Relaxed structures from a DFT study of these cases:
- HfCl4 adsorbed on a full inhibitor layer of butylamine (bound by BuNH2 → C4H10N* + ½ H2; 6.1 per nm²) on bare W(110)
- the reaction HfCl4 → HfCl3* + Cl* at a full inhibitor layer of butylamine (bound by BuNH2 → C4H10N* + ½ H2; 6.1 per nm²) on bare W(110)
- the reaction [C4H9N]H* + HfCl4 → [C4H9N]HfCl3* + HCl at a full inhibitor layer of butylamine (bound by BuNH2 → C4H10N* + ½ H2; 6.1 per nm²) on bare W(110)
- HfCl4 adsorbed on a full inhibitor layer of butylamine (bound by BuNH2 → C4H10N* + ½ H2; 6.1 per nm²), less one molecule per cell, on bare W(110)
- the reaction [C4H9N]H* + HfCl4 → [C4H9N]HfCl3* + HCl at a full inhibitor layer of butylamine (bound by BuNH2 → C4H10N* + ½ H2; 6.1 per nm²), less one molecule per cell, on bare W(110)
- the reaction HfCl4 → HfCl3* + Cl* at a full inhibitor layer of butylamine (bound by BuNH2 → C4H10N* + ½ H2; 6.1 per nm²), less one molecule per cell, on bare W(110)

They can include metastable forms and reference structures, such as a clean host or a free molecule. Learned potentials proposed many of the starting structures, and made any amorphous part.

A slab (C36Cl4H90HfN9W84), relaxed in r2SCAN+rVV10 with the first 42 atoms held:
224
Lattice="12.9382 0 0 -5.9863 11.47 0 0 0 32.5" pbc="T T F"
W 3.862 0.273 6
W 11.586 0.819 6
W 6.373 1.365 6
W 1.159 1.912 6
W 8.883 2.458 6
W 3.669 3.004 6
W -1.545 3.55 6
W 6.179 4.096 6
W 0.965 4.643 6
W 8.69 5.189 6
W 3.476 5.735 6
W -1.738 6.281 6
W 5.986 6.827 6
W 0.772 7.374 6
W 8.497 7.92 6
W 3.283 8.466 6
W -1.931 9.012 6
W 5.793 9.558 6
W 0.579 10.104 6
W -4.635 10.651 6
W 3.09 11.197 6
W 0 0 8.235
W 7.724 0.546 8.235
W 2.51 1.092 8.235
W 10.235 1.639 8.235
W 5.021 2.185 8.235
W -0.193 2.731 8.235
W 7.531 3.277 8.235
W 2.317 3.823 8.235
W 10.042 4.37 8.235
W 4.828 4.916 8.235
W -0.386 5.462 8.235
W 7.338 6.008 8.235
W 2.124 6.554 8.235
W -3.09 7.101 8.235
W 4.635 7.647 8.235
W -0.579 8.193 8.235
W 7.145 8.739 8.235
W 1.931 9.285 8.235
W -3.283 9.832 8.235
W 4.441 10.378 8.235
W -0.772 10.924 8.235
W 5.783 9.543 10.443
W 3.096 11.201 10.45
W 3.834 0.259 10.464
W 11.593 0.836 10.497
W 6.374 1.369 10.458
W 1.164 1.923 10.471
W 8.895 2.455 10.487
W 3.67 2.992 10.464
W -1.548 3.545 10.479
W 6.195 4.111 10.462
W 0.958 4.64 10.468
W 8.7 5.19 10.467
W 3.48 5.738 10.495
W -1.733 6.299 10.477
W 5.985 6.827 10.483
W 0.77 7.374 10.469
W 8.49 7.915 10.469
W 3.293 8.46 10.458
W -1.956 9.009 10.485
W 0.558 10.093 10.462
W -4.64 10.664 10.498
W 5.047 2.218 12.533
W 1.914 9.304 12.535
W 0.001 0.036 12.56
W 7.642 0.552 12.649
W 7.596 3.213 12.636
W 2.368 3.768 12.606
W -0.349 5.422 12.605
W -0.817 10.91 12.61
W 10.263 1.573 12.706
W 10.081 4.346 12.663
W 4.936 4.893 12.703
W 7.371 6.052 12.654
W 2.14 6.524 12.701
W -3.08 7.035 12.662
W 4.599 7.729 12.681
W -0.618 8.182 12.749
W 7.103 8.713 12.692
W -3.358 9.869 12.67
W 4.358 10.38 12.662
W -0.178 2.748 12.847
W 2.535 1.04 12.875
N 6.414 0.091 14.353
N 9.977 0.16 14.408
N 8.95 3.543 14.356
N 6.358 5.32 14.388
N -1.991 7.661 14.416
N -4.742 9.139 14.429
N 3.555 7.122 14.45
H 3.009 11.446 14.622
H 9.178 2.627 14.746
Cl 3.674 3.961 14.688
H 6.624 4.381 14.69
Cl 0.884 8.623 14.658
N 3.028 0.886 14.849
H 3.876 6.241 14.838
H -1.63 6.811 14.847
H 8.578 8.259 14.771
H 0.665 10.678 14.797
H 3.719 0.146 14.94
N -0.016 2.736 15.055
Hf 1.108 4.563 15.068
H 5.554 1.822 15.24
H 0.553 1.903 15.195
H 8.61 5.427 15.199
H -2.596 9.523 15.199
H 3.134 9.01 15.289
H 7.289 10.819 15.283
H 5.822 7.075 15.379
C 6.325 1.069 15.458
H 7.267 1.628 15.54
C 9.141 4.515 15.462
H 10.194 4.814 15.515
C -2.052 8.637 15.531
C 6.248 6.106 15.63
C 3.51 8.043 15.617
C -5.059 9.953 15.607
H 4.961 10.249 15.647
H 11.605 0.391 15.734
H -1.043 8.989 15.74
C 4.688 11.303 15.672
H 11.017 2.152 15.77
H 4.536 8.228 15.949
H 7.26 6.321 15.993
H -4.129 10.361 15.996
C 2.925 1.548 16.142
H 2.199 2.348 16.088
C -1.071 2.753 16.094
H -1.436 3.768 16.186
H 3.875 2.05 16.373
Cl -0.427 5.929 16.366
H 1.819 7 16.397
H 4.436 5.315 16.552
H 6.1 9.151 16.584
H 7.498 8.141 16.709
C 7.179 9.184 16.743
H 2.863 10.976 16.73
H 5.032 0 16.816
C 6.06 0.367 16.782
H 7.647 3.723 16.793
C 8.712 3.97 16.811
C 5.497 5.412 16.765
H -2.589 6.997 16.815
C 2.722 7.47 16.78
H 0.704 10.94 16.827
C 9.775 0.079 16.876
H 9.475 1.132 16.906
H 5.854 4.379 16.862
C -2.596 8.084 16.85
H 9.236 3.028 16.998
H -3.63 8.372 17.008
H 3.296 6.673 17.243
H 1.521 0.396 17.266
C 2.564 0.686 17.345
H -2.844 11.226 17.327
H -0.381 1.219 17.434
C -0.514 2.305 17.436
Cl 2.107 4.422 17.38
H 0.482 2.73 17.543
H 1.607 9.176 17.462
H 8.565 5.905 17.734
H -0.708 8.334 17.83
C 9.019 4.932 17.949
C 2.316 8.445 17.869
C 6.366 1.22 18.006
H 7.416 1.527 17.967
H 5.78 2.147 17.974
H 10.096 5.116 17.971
H 5.258 7.143 18.004
C -1.759 8.552 18.039
C 5.657 6.127 18.096
H -1.826 9.643 18.127
C 7.493 9.746 18.13
H 4.732 10.102 18.135
H 3.19 9.006 18.198
H -4.363 9.834 18.233
H 7.112 10.765 18.204
C 4.421 11.147 18.2
H 11.322 0.242 18.346
H 6.718 6.247 18.318
H 10.581 2.397 18.557
C -1.327 2.754 18.639
H -1.373 3.846 18.622
C 2.78 1.386 18.684
H 3.798 1.779 18.728
H 2.139 2.264 18.743
H 0.883 7.081 18.768
H 3.892 5.368 19.107
C 1.699 7.739 19.072
C 6.097 0.472 19.304
H 7.478 4.21 19.292
H 5.321 4.382 19.342
C 8.546 4.432 19.306
C 4.971 5.414 19.253
H -2.004 6.827 19.322
H 7.416 7.947 19.345
H 5.891 8.823 19.305
C 6.976 8.946 19.317
H 0.637 10.986 19.314
H 5.038 0.253 19.424
C -2.16 7.909 19.357
H 2.643 10.722 19.37
C 3.534 11.345 19.417
H 9.191 0.914 19.506
H 9.068 3.518 19.595
H 2.442 7.117 19.576
H -3.213 8.087 19.588
H 1.312 8.455 19.801
H -2.913 11.018 19.833
H 1.452 0.218 19.945
C 2.508 0.484 19.883
H 12.274 1.216 20.031
C -0.732 2.305 19.966
H 0.275 2.708 20.093
H 8.723 5.175 20.087
H 6.423 1.044 20.176
H 5.173 5.918 20.201
H -1.566 8.3 20.186
H 7.241 9.448 20.25
H 4.07 11.09 20.334
H 2.775 0.984 20.816
H -1.339 2.647 20.808

A slab (C36H90N9W84), relaxed in r2SCAN+rVV10 with the first 42 atoms held:
219
Lattice="12.9382 0 0 -5.9863 11.47 0 0 0 27.5" pbc="T T F"
W 3.862 0.273 6
W 11.586 0.819 6
W 6.373 1.365 6
W 1.159 1.912 6
W 8.883 2.458 6
W 3.669 3.004 6
W -1.545 3.55 6
W 6.179 4.096 6
W 0.965 4.643 6
W 8.69 5.189 6
W 3.476 5.735 6
W -1.738 6.281 6
W 5.986 6.827 6
W 0.772 7.374 6
W 8.497 7.92 6
W 3.283 8.466 6
W -1.931 9.012 6
W 5.793 9.558 6
W 0.579 10.104 6
W -4.635 10.651 6
W 3.09 11.197 6
W 0 0 8.235
W 7.724 0.546 8.235
W 2.51 1.092 8.235
W 10.235 1.639 8.235
W 5.021 2.185 8.235
W -0.193 2.731 8.235
W 7.531 3.277 8.235
W 2.317 3.823 8.235
W 10.042 4.37 8.235
W 4.828 4.916 8.235
W -0.386 5.462 8.235
W 7.338 6.008 8.235
W 2.124 6.554 8.235
W -3.09 7.101 8.235
W 4.635 7.647 8.235
W -0.579 8.193 8.235
W 7.145 8.739 8.235
W 1.931 9.285 8.235
W -3.283 9.832 8.235
W 4.441 10.378 8.235
W -0.772 10.924 8.235
W 1.161 1.914 10.447
W 0.763 7.362 10.446
W 3.864 0.27 10.478
W 11.596 0.835 10.485
W 6.371 1.37 10.48
W 8.881 2.461 10.485
W 3.674 3.01 10.474
W -1.554 3.538 10.467
W 6.182 4.104 10.485
W 0.959 4.627 10.473
W 8.685 5.188 10.481
W 3.488 5.749 10.474
W -1.748 6.267 10.482
W 5.992 6.844 10.498
W 8.494 7.918 10.489
W 3.285 8.466 10.472
W -1.942 9.005 10.48
W 5.796 9.546 10.455
W 0.566 10.094 10.463
W -4.632 10.653 10.481
W 3.097 11.209 10.45
W 1.896 9.263 12.523
W 0.054 0.047 12.551
W 7.658 0.545 12.645
W 2.35 3.882 12.573
W -0.374 5.403 12.56
W 2.553 1.097 12.682
W 10.274 1.575 12.657
W 5.008 2.261 12.666
W 7.548 3.204 12.673
W 10.036 4.325 12.691
W 4.876 4.893 12.68
W 7.337 6.08 12.677
W 2.127 6.525 12.685
W -3.083 7.007 12.668
W 4.59 7.77 12.677
W -0.588 8.169 12.678
W 7.14 8.754 12.721
W -3.286 9.889 12.674
W 4.389 10.393 12.669
W -0.78 10.834 12.666
W -0.161 2.716 12.848
N 10.109 0.196 14.414
N 3.748 1.678 14.398
N 8.889 3.58 14.403
N 6.12 5.495 14.422
N 3.318 7.122 14.37
N -1.704 7.392 14.384
N -4.505 9.284 14.405
N 0.577 11.296 14.387
H 9.145 0.018 14.685
H 9.14 2.651 14.741
H -1.439 6.45 14.679
H 0.807 10.354 14.704
H 4.054 0.812 14.837
N -0.005 2.7 14.839
H 6.4 4.596 14.814
H 3.656 6.245 14.761
H -4.209 8.4 14.816
H 2.836 3.442 15.128
H 2.318 8.807 15.11
H 0.788 2.211 15.234
H 5.611 7.387 15.198
H -5.301 11.071 15.179
H 8.389 5.387 15.331
H 5.936 1.554 15.422
H -2.228 9.13 15.45
C 3.562 2.681 15.462
C 6.071 6.456 15.545
C 2.849 7.923 15.503
C -4.627 10.263 15.498
C 6.549 0.668 15.599
H 4.5 3.232 15.626
C 8.879 4.45 15.593
C -1.665 8.208 15.613
H 5.403 10.509 15.626
C 10.893 0.017 15.658
H 11.677 0.776 15.718
H -0.922 4.376 15.69
H -3.655 10.749 15.672
H 7.557 1.053 15.803
H 11.087 2.894 15.805
H 7.095 6.739 15.83
H -0.63 8.524 15.813
C -0.83 3.293 15.875
H 9.906 4.724 15.865
H 0.974 6.954 15.894
H 3.701 8.314 16.08
C 1.932 7.103 16.407
H 2.359 6.097 16.51
H 7.197 3.499 16.566
H 4.323 5.693 16.57
H 2.092 1.704 16.715
H -3.219 7.137 16.659
H 6.791 9.351 16.734
H 3.143 10.842 16.681
H -0.935 11.01 16.669
C 3.119 2.078 16.786
C 8.233 3.781 16.796
C 5.368 5.932 16.789
C -2.176 7.44 16.823
C 7.84 9.656 16.813
C 0.095 11.36 16.819
C 9.966 0.063 16.866
H -1.609 6.502 16.907
H 0.705 10.45 16.908
H 9.524 1.063 16.95
H 3.737 1.2 17.006
H 8.754 2.835 16.989
H -4.532 8.738 17.007
H 5.823 4.983 17.093
C -0.309 3.072 17.286
H -0.093 2.006 17.429
H 0.639 3.605 17.415
H 2.662 3.97 17.706
H 4.923 7.84 17.684
H 1.147 8.611 17.736
H 0.488 0.049 17.803
C 1.725 7.682 17.8
C 3.242 3.069 17.937
H 7.729 5.554 17.906
H 5.631 1.619 18.016
H 4.283 3.405 18.007
C 5.443 6.914 17.955
H -2.606 9.163 18.03
C -4.898 10.621 17.977
H -3.856 10.964 17.973
C 6.202 0.69 18.107
C 8.3 4.634 18.054
H 6.486 7.206 18.119
C -2.042 8.229 18.118
H 5.098 10.165 18.064
H 7.246 0.994 18.237
H 10.695 2.974 18.202
H -1.55 4.581 18.154
H 9.332 4.951 18.211
H 2.695 7.959 18.229
H -0.998 8.528 18.247
C 4.63 11.147 18.183
C -1.307 3.529 18.338
H 0.078 6.362 18.293
H 11.426 0.376 18.419
C 1.023 6.697 18.726
H 1.638 5.806 18.879
H 3.825 6.039 19.102
H 2.816 10.424 19.12
H 1.769 2.132 19.221
H 6.773 3.557 19.164
C 4.861 6.353 19.244
H -1.297 11.084 19.23
C 2.801 2.486 19.271
C 7.803 3.902 19.293
H -3.558 7.163 19.251
C -2.509 7.457 19.345
C -5.224 10.029 19.341
C 3.643 11.104 19.34
C -0.25 11.384 19.331
H 6.684 9.672 19.391
H 9.202 0.622 19.53
H 3.428 1.635 19.548
H 8.417 3.019 19.492
H -1.925 6.542 19.48
H 0.337 10.472 19.464
H 5.425 5.479 19.579
H -4.573 9.182 19.56
H 0.808 7.128 19.706
C -0.823 3.365 19.77
H 0.09 3.939 19.947
H -0.602 2.317 19.994
H 4.88 7.092 20.049
H 2.864 3.224 20.074
H -5.087 10.766 20.136
H 5.829 0.506 20.243
H 7.837 4.538 20.18
H -2.407 8.053 20.255
H 4.119 10.765 20.262
H -1.577 3.704 20.484

A slab (C32Cl4H80HfN8W84), relaxed in r2SCAN+rVV10 with the first 42 atoms held:
209
Lattice="12.9382 0 0 -5.9863 11.47 0 0 0 30" pbc="T T F"
W 3.862 0.273 6
W 11.586 0.819 6
W 6.373 1.365 6
W 1.159 1.912 6
W 8.883 2.458 6
W 3.669 3.004 6
W -1.545 3.55 6
W 6.179 4.096 6
W 0.965 4.643 6
W 8.69 5.189 6
W 3.476 5.735 6
W -1.738 6.281 6
W 5.986 6.827 6
W 0.772 7.374 6
W 8.497 7.92 6
W 3.283 8.466 6
W -1.931 9.012 6
W 5.793 9.558 6
W 0.579 10.104 6
W -4.635 10.651 6
W 3.09 11.197 6
W 0 0 8.235
W 7.724 0.546 8.235
W 2.51 1.092 8.235
W 10.235 1.639 8.235
W 5.021 2.185 8.235
W -0.193 2.731 8.235
W 7.531 3.277 8.235
W 2.317 3.823 8.235
W 10.042 4.37 8.235
W 4.828 4.916 8.235
W -0.386 5.462 8.235
W 7.338 6.008 8.235
W 2.124 6.554 8.235
W -3.09 7.101 8.235
W 4.635 7.647 8.235
W -0.579 8.193 8.235
W 7.145 8.739 8.235
W 1.931 9.285 8.235
W -3.283 9.832 8.235
W 4.441 10.378 8.235
W -0.772 10.924 8.235
W 0.768 7.368 10.447
W 3.855 0.258 10.46
W 11.587 0.822 10.476
W 6.374 1.369 10.471
W 1.167 1.924 10.46
W 8.886 2.46 10.487
W 3.684 3.027 10.463
W -1.55 3.539 10.463
W 6.186 4.113 10.481
W 0.974 4.638 10.479
W 8.69 5.19 10.48
W 3.482 5.74 10.496
W -1.743 6.273 10.483
W 5.989 6.837 10.503
W 8.494 7.913 10.492
W 3.283 8.466 10.475
W -1.939 9.007 10.491
W 5.788 9.539 10.457
W 0.567 10.102 10.466
W -4.645 10.633 10.47
W 3.097 11.207 10.459
W -0.358 5.434 12.548
W 1.881 9.282 12.537
W 0.03 0.028 12.559
W 2.542 1.057 12.557
W 5.028 2.23 12.58
W 7.635 0.557 12.667
W 10.287 1.597 12.672
W -0.147 2.696 12.72
W 7.598 3.235 12.657
W 2.353 3.855 12.71
W 10.07 4.325 12.689
W 4.868 4.862 12.698
W 7.339 6.074 12.687
W 2.118 6.526 12.689
W -3.071 7.014 12.673
W 4.581 7.767 12.683
W -0.586 8.202 12.685
W 7.118 8.733 12.721
W -3.322 9.889 12.693
W 4.399 10.403 12.676
W -0.811 10.89 12.702
N 6.377 0.081 14.417
N 10.125 0.237 14.395
N 1.159 3.154 14.41
N 8.915 3.612 14.42
N 6.151 5.387 14.405
N 3.258 7.202 14.377
N -1.726 7.501 14.404
N -4.545 9.243 14.41
H 9.183 0.013 14.711
H 5.626 2.013 14.785
H 1.477 2.26 14.785
H 9.148 2.688 14.78
H 6.459 4.478 14.75
H 3.557 6.345 14.836
H -1.448 6.587 14.76
H -4.236 8.353 14.798
H 0.641 10.719 14.948
H 2.316 8.992 14.963
H 0.462 4.957 15.202
H -5.351 11.018 15.171
H 8.643 5.515 15.253
H 5.512 7.176 15.299
H -2.216 9.343 15.285
H 11.874 0.845 15.358
C 5.938 1.115 15.363
C 2.83 8.128 15.432
C -4.804 10.141 15.543
H 4.015 0.253 15.62
C 10.98 0.26 15.593
C 0.868 4.003 15.572
C 9.033 4.541 15.566
C 5.95 6.221 15.602
C -1.718 8.412 15.565
H 10.099 4.705 15.791
H -0.681 8.694 15.804
H 5.309 10.707 15.821
H 0.976 7.185 15.944
H 3.709 8.558 15.939
H -3.856 10.534 15.938
H 6.785 1.477 15.966
H -1.056 3.189 16.032
H 6.925 6.472 16.041
H 1.805 4.251 16.095
H 4.123 5.253 16.234
C 4.787 0.701 16.259
H 3.943 2.666 16.259
H 6.384 9.15 16.293
C 1.909 7.465 16.449
C -0.099 3.349 16.546
H 2.343 11.389 16.46
H 9.952 1.858 16.569
H 7.288 3.853 16.625
H -3.366 7.461 16.568
C 5.1 5.526 16.657
C 7.359 9.476 16.672
C 10.264 0.837 16.801
H 0.278 2.354 16.817
C 8.344 4.052 16.83
H 2.367 6.526 16.778
C -2.348 7.795 16.8
H 5.557 4.566 16.918
C 4.207 1.899 17
H 7.876 8.562 16.986
H -0.873 11.4 16.971
H 8.767 3.09 17.13
H -1.799 6.882 17.066
H 2.184 1.15 17.17
C 3.095 11.461 17.256
H 1.078 9.231 17.366
H 3.457 10.441 17.411
H -0.747 5.136 17.536
H 6.845 11.376 17.537
H 10.974 0.921 17.631
H 4.971 2.342 17.65
H 8.014 5.975 17.738
H 4.424 7.288 17.696
C 1.624 8.329 17.672
H -2.931 9.642 17.727
C 2.977 1.538 17.815
C -0.291 4.177 17.808
C 4.913 6.336 17.93
C 7.194 10.395 17.877
C 8.488 5.022 17.995
C -2.359 8.747 17.989
H 9.549 5.248 18.143
H 2.573 8.683 18.091
H 0.692 4.424 18.228
H -1.337 9.094 18.178
H 2.571 2.405 18.348
H 5.893 6.597 18.345
H -4.767 10.572 18.336
H 7.921 1.458 18.369
H -0.083 7.187 18.378
C 8.405 0.491 18.526
H 3.205 0.752 18.542
H 10.808 3.245 18.488
H 5.25 9.658 18.494
H 3.132 5.275 18.561
C 0.854 7.594 18.76
C -1.135 3.488 18.87
C 6.238 9.842 18.924
H 1.65 11.263 18.865
C 4.102 5.573 18.968
H -3.968 7.813 19.104
H -0.667 2.553 19.192
H 6.845 4.206 19.152
H 1.438 6.758 19.15
H 9.13 0.61 19.336
C 7.894 4.482 19.287
H 4.616 4.657 19.27
C -2.929 8.119 19.252
H 6.602 8.893 19.326
H -2.363 7.226 19.535
H 8.426 3.587 19.619
H 0.615 8.253 19.598
H -1.26 4.117 19.754
H 6.117 10.532 19.762
H 3.918 6.166 19.866
H 7.945 5.218 20.093
H -2.903 8.812 20.094
Cl 5.223 1.855 20.614
Cl 1.893 3.701 21.015
Cl -4.021 11.395 21.167
Hf 3.143 1.859 21.624
Cl 3.479 1.957 23.897

A slab (C32Cl4H80HfN8W84), relaxed in r2SCAN+rVV10 with the first 42 atoms held:
209
Lattice="12.9382 0 0 -5.9863 11.47 0 0 0 30" pbc="T T F"
W 3.862 0.273 6
W 11.586 0.819 6
W 6.373 1.365 6
W 1.159 1.912 6
W 8.883 2.458 6
W 3.669 3.004 6
W -1.545 3.55 6
W 6.179 4.096 6
W 0.965 4.643 6
W 8.69 5.189 6
W 3.476 5.735 6
W -1.738 6.281 6
W 5.986 6.827 6
W 0.772 7.374 6
W 8.497 7.92 6
W 3.283 8.466 6
W -1.931 9.012 6
W 5.793 9.558 6
W 0.579 10.104 6
W -4.635 10.651 6
W 3.09 11.197 6
W 0 0 8.235
W 7.724 0.546 8.235
W 2.51 1.092 8.235
W 10.235 1.639 8.235
W 5.021 2.185 8.235
W -0.193 2.731 8.235
W 7.531 3.277 8.235
W 2.317 3.823 8.235
W 10.042 4.37 8.235
W 4.828 4.916 8.235
W -0.386 5.462 8.235
W 7.338 6.008 8.235
W 2.124 6.554 8.235
W -3.09 7.101 8.235
W 4.635 7.647 8.235
W -0.579 8.193 8.235
W 7.145 8.739 8.235
W 1.931 9.285 8.235
W -3.283 9.832 8.235
W 4.441 10.378 8.235
W -0.772 10.924 8.235
W 0.768 7.368 10.447
W 3.855 0.258 10.46
W 11.587 0.822 10.475
W 6.374 1.369 10.471
W 1.167 1.923 10.46
W 8.886 2.46 10.489
W 3.683 3.028 10.464
W -1.55 3.539 10.462
W 6.185 4.113 10.481
W 0.974 4.638 10.479
W 8.69 5.19 10.48
W 3.481 5.74 10.497
W -1.743 6.273 10.482
W 5.989 6.837 10.503
W 8.494 7.913 10.492
W 3.283 8.466 10.476
W -1.939 9.007 10.491
W 5.788 9.538 10.457
W 0.567 10.102 10.467
W -4.645 10.633 10.469
W 3.097 11.208 10.459
W -0.358 5.435 12.547
W 1.881 9.284 12.538
W 0.029 0.027 12.558
W 2.541 1.057 12.557
W 5.028 2.23 12.58
W 7.635 0.557 12.669
W 10.289 1.598 12.674
W -0.149 2.694 12.716
W 7.599 3.234 12.658
W 2.35 3.854 12.712
W 10.072 4.325 12.688
W 4.869 4.861 12.698
W 7.341 6.073 12.687
W 2.117 6.525 12.69
W -3.07 7.014 12.673
W 4.581 7.767 12.683
W -0.585 8.203 12.685
W 7.119 8.733 12.721
W -3.321 9.889 12.692
W 4.398 10.403 12.678
W -0.811 10.891 12.702
N 6.375 0.083 14.419
N 10.123 0.239 14.398
N 1.141 3.146 14.409
N 8.919 3.608 14.42
N 6.153 5.386 14.405
N 3.26 7.198 14.377
N -1.723 7.499 14.404
N -4.544 9.242 14.409
H 9.181 0.013 14.711
H 5.62 2.015 14.78
H 1.465 2.254 14.783
H 9.152 2.682 14.777
H 6.46 4.478 14.751
H 3.562 6.34 14.832
H -1.447 6.585 14.761
H -4.233 8.352 14.797
H 2.314 8.983 14.972
H 0.64 10.722 14.953
H 0.437 4.946 15.201
H -5.347 11.018 15.171
H 8.65 5.509 15.256
H 5.519 7.178 15.296
H -2.209 9.342 15.285
H 11.873 0.839 15.365
C 5.931 1.117 15.361
C 2.831 8.119 15.437
C -4.802 10.14 15.542
H 4.008 0.254 15.613
C 10.978 0.254 15.596
C 0.848 3.995 15.57
C 9.037 4.534 15.567
C 5.958 6.224 15.601
C -1.715 8.41 15.566
H 10.104 4.695 15.793
H -0.677 8.689 15.807
H 5.306 10.699 15.817
H 0.979 7.171 15.948
H 3.71 8.549 15.943
H -3.853 10.53 15.938
H 6.775 1.484 15.965
H -1.072 3.172 16.036
H 6.934 6.475 16.035
H 1.785 4.246 16.092
H 3.927 2.667 16.245
H 4.131 5.263 16.245
C 4.777 0.705 16.254
H 6.384 9.152 16.29
H 2.326 11.423 16.448
C -0.115 3.337 16.547
C 1.913 7.45 16.453
H 9.97 1.851 16.595
H 7.289 3.851 16.624
H -3.369 7.468 16.566
C 5.112 5.533 16.662
C 7.36 9.476 16.671
C 10.265 0.822 16.81
H 0.268 2.343 16.816
C 8.347 4.043 16.829
H 2.374 6.509 16.775
C -2.35 7.795 16.8
H 5.567 4.573 16.924
C 4.193 1.904 16.989
H 7.874 8.56 16.985
H -0.885 11.406 16.969
H 8.764 3.077 17.125
H -1.806 6.879 17.066
H 2.173 1.147 17.164
C 3.08 11.457 17.245
H 1.088 9.212 17.38
H 3.421 10.426 17.373
H -0.774 5.116 17.545
H 6.863 11.381 17.536
H 10.972 0.88 17.644
H 4.956 2.352 17.637
H 8.03 5.966 17.743
H 4.45 7.303 17.697
C 1.63 8.306 17.681
H -2.914 9.65 17.722
C 2.964 1.542 17.807
C -0.307 4.161 17.811
C 4.934 6.35 17.933
C 7.196 10.394 17.877
C 8.498 5.009 17.997
C -2.355 8.748 17.988
H 9.561 5.227 18.145
H 2.578 8.652 18.107
H 0.676 4.417 18.226
H -1.331 9.082 18.184
H 2.555 2.411 18.334
H 5.917 6.608 18.342
H -4.766 10.559 18.343
H 7.944 1.45 18.4
H -0.086 7.169 18.372
C 8.403 0.467 18.528
H 3.196 0.762 18.539
H 10.806 3.212 18.503
H 5.237 9.684 18.477
H 3.15 5.301 18.577
C 0.852 7.565 18.761
H 1.63 11.249 18.848
C -1.137 3.462 18.877
C 6.225 9.853 18.915
C 4.124 5.596 18.978
H 1.429 6.721 19.143
H -3.983 7.834 19.094
H -0.659 2.53 19.192
H 6.849 4.202 19.153
C -2.941 8.128 19.249
H 9.13 0.545 19.341
C 7.901 4.469 19.288
H 4.634 4.678 19.281
H 6.571 8.898 19.318
H -2.388 7.229 19.537
H 8.427 3.569 19.617
H 0.616 8.217 19.604
H -1.26 4.088 19.765
H 6.107 10.543 19.754
H 3.948 6.193 19.875
H 7.957 5.202 20.096
H -2.913 8.823 20.089
Cl 5.207 1.853 20.611
Cl 1.896 3.737 21.001
Cl -4.056 11.429 21.156
Hf 3.124 1.882 21.615
Cl 3.452 1.979 23.889
